Relaxed point defects in Ti2AuN (P63/mmc)

Each is one defect in a periodic cell, named by the atoms that it adds and removes. Nearby atoms may have rearranged, and its site needn't be the most stable one. Unless it was free, the lattice is the bulk crystal's, which may come from another functional.

One Ti vacancy (Au24N24Ti47), relaxed in r2SCAN:
95
Lattice="-9.0715 -5.2375 0 9.0715 -5.2375 0 0 0 13.4721" pbc="T T T"
N -4.535 -7.855 0
N -1.512 -7.856 0.003
N 1.512 -7.856 0.003
N 4.535 -7.855 0
N -3.025 -5.239 0
N 3.025 -5.239 0
N -1.51 -2.619 0
N 1.51 -2.619 0
N 0 0 0.003
Ti -3.026 -6.982 1.136
Ti 0 -6.981 1.131
Ti 3.026 -6.982 1.136
Ti -7.557 -4.366 1.131
Ti -4.537 -4.361 1.13
Ti -1.514 -4.368 1.13
Ti 1.514 -4.368 1.13
Ti 4.537 -4.361 1.13
Ti 7.557 -4.366 1.131
Ti -3.02 -1.746 1.13
Ti 0 -1.748 1.136
Ti 3.02 -1.746 1.13
Au -3.013 -8.73 3.375
Au 0 -8.729 3.367
Au 3.013 -8.73 3.375
Au -7.564 -6.1 3.375
Au -4.56 -6.096 3.355
Au -1.506 -6.119 3.375
Au 1.506 -6.119 3.375
Au 4.56 -6.096 3.355
Au 7.564 -6.1 3.375
Au -3.024 -3.492 3.378
Au 0 -3.52 3.355
Au 3.024 -3.492 3.378
Ti -6.063 -6.968 5.616
Ti -3.065 -6.959 5.567
Ti 3.065 -6.959 5.567
Ti 6.063 -6.968 5.616
Ti -4.557 -4.359 5.616
Ti -1.506 -4.385 5.616
Ti 1.506 -4.385 5.616
Ti 4.557 -4.359 5.616
Ti 0 -1.793 5.567
Ti -1.459 -9.572 5.661
Ti 1.459 -9.572 5.661
Ti 0 -7.044 5.661
N -4.54 -7.847 6.74
N -1.571 -7.822 6.688
N 1.571 -7.822 6.688
N 4.54 -7.847 6.74
N -3.034 -5.238 6.74
N 3.034 -5.238 6.74
N -1.506 -2.627 6.74
N 1.506 -2.627 6.74
N 0 -0.068 6.688
N 0 -5.278 6.755
N -6.083 -5.217 6.755
N 6.083 -5.217 6.755
Ti -3.001 -8.693 7.851
Ti 3.001 -8.693 7.851
Ti -4.559 -6.097 7.871
Ti -1.532 -6.148 7.851
Ti 1.532 -6.148 7.851
Ti 4.559 -6.097 7.871
Ti -3.024 -3.492 7.867
Ti 0 -3.519 7.871
Ti 3.024 -3.492 7.867
Ti -1.469 -0.872 7.851
Ti 1.469 -0.872 7.851
Au -1.494 -9.591 10.131
Au 1.494 -9.591 10.131
Au -6.054 -6.978 10.106
Au -3.019 -6.986 10.083
Au 0 -7.004 10.131
Au 3.019 -6.986 10.083
Au 6.054 -6.978 10.106
Au -4.543 -4.362 10.106
Au -1.511 -4.372 10.106
Au 1.511 -4.372 10.106
Au 4.543 -4.362 10.106
Au 0 -1.74 10.083
Ti -3.026 -8.725 12.337
Ti 0 -8.729 12.344
Ti 3.026 -8.725 12.337
Ti -4.54 -6.108 12.345
Ti -1.516 -6.111 12.337
Ti 1.516 -6.111 12.337
Ti 4.54 -6.108 12.345
Ti -3.024 -3.492 12.338
Ti 0 -3.496 12.345
Ti 3.024 -3.492 12.338
Ti -1.51 -0.876 12.337
Ti 1.51 -0.876 12.337
N -6.049 -5.236 13.468
N 0 -5.239 13.468
N 6.049 -5.236 13.468

One N vacancy (Au24N23Ti48), relaxed in r2SCAN:
95
Lattice="-9.0715 -5.2375 0 9.0715 -5.2375 0 0 0 13.4721" pbc="T T T"
N -1.515 -7.85 0
N 1.515 -7.85 0
N -6.041 -5.237 0
N -3.024 -5.237 0
N 0 -5.237 0
N 3.024 -5.237 0
N 6.041 -5.237 0
N -4.536 -2.619 0
N -1.515 -2.625 0
N 1.515 -2.625 0
N 4.536 -2.619 0
Ti -3.023 -6.986 1.128
Ti 0 -7.009 1.12
Ti 3.023 -6.986 1.128
Ti -4.539 -4.363 1.128
Ti -1.51 -4.363 1.128
Ti 1.51 -4.363 1.128
Ti 4.539 -4.363 1.128
Ti -3.002 -1.733 1.12
Ti 3.002 -1.733 1.12
Ti -7.517 -4.34 1.164
Ti 7.517 -4.34 1.164
Ti 0 -1.795 1.164
Au 0 -8.734 3.363
Au -4.54 -6.108 3.361
Au -1.512 -6.115 3.361
Au 1.512 -6.115 3.361
Au 4.54 -6.108 3.361
Au -6.036 -3.485 3.383
Au -3.02 -3.489 3.361
Au 0 -3.505 3.383
Au 3.02 -3.489 3.361
Au 6.036 -3.485 3.383
Au -1.507 -0.87 3.363
Au 1.507 -0.87 3.363
Ti -3.024 -6.982 5.606
Ti 0 -6.983 5.601
Ti 3.024 -6.982 5.606
Ti -7.559 -4.364 5.606
Ti -4.535 -4.365 5.606
Ti -1.513 -4.365 5.606
Ti 1.513 -4.365 5.606
Ti 4.535 -4.365 5.606
Ti 7.559 -4.364 5.606
Ti -3.024 -1.746 5.601
Ti 0 -1.746 5.606
Ti 3.024 -1.746 5.601
N -1.512 -7.856 6.736
N 1.512 -7.856 6.736
N -6.048 -5.237 6.736
N -3.024 -5.237 6.736
N 0 -5.237 6.736
N 3.024 -5.237 6.736
N 6.048 -5.237 6.736
N -4.536 -2.619 6.736
N -1.512 -2.619 6.736
N 1.512 -2.619 6.736
N 4.536 -2.619 6.736
N 0 0 6.736
Ti 0 -8.729 7.866
Ti -4.535 -6.11 7.867
Ti -1.513 -6.109 7.867
Ti 1.513 -6.109 7.867
Ti 4.535 -6.11 7.867
Ti -6.048 -3.492 7.871
Ti -3.024 -3.493 7.867
Ti 0 -3.492 7.871
Ti 3.024 -3.493 7.867
Ti 6.048 -3.492 7.871
Ti -1.512 -0.873 7.866
Ti 1.512 -0.873 7.866
Au -3.02 -6.986 10.111
Au 0 -6.97 10.089
Au 3.02 -6.986 10.111
Au -7.564 -4.367 10.109
Au -4.54 -4.367 10.111
Au -1.512 -4.359 10.111
Au 1.512 -4.359 10.111
Au 4.54 -4.367 10.111
Au 7.564 -4.367 10.109
Au -3.035 -1.752 10.089
Au 3.035 -1.752 10.089
Au 0 -1.741 10.109
Ti 0 -8.68 12.308
Ti -4.539 -6.111 12.344
Ti -1.51 -6.112 12.344
Ti 1.51 -6.112 12.344
Ti 4.539 -6.111 12.344
Ti -3.023 -3.489 12.344
Ti 3.023 -3.489 12.344
Ti -1.554 -0.897 12.308
Ti 1.554 -0.897 12.308
Ti -6.07 -3.504 12.352
Ti 0 -3.466 12.352
Ti 6.07 -3.504 12.352
